Relaxed crystal structures

LiFeO2 (C2/c), relaxed in r2SCAN+U:
{"group": "C2/c", "cell": {"a": 5.795, "b": 11.599, "c": 5.203, "beta": 124.57}, "sites": [["Li", "4e", 0, 0.5688, 0.25], ["Li", "4e", 0, 0.8065, 0.25], ["Fe", "4e", 0, 0.0578, 0.25], ["Fe", "4e", 0, 0.3175, 0.25], ["O", "8f", 0.2529, 0.187, 0.277], ["O", "8f", 0.2628, 0.4382, 0.2754]]}
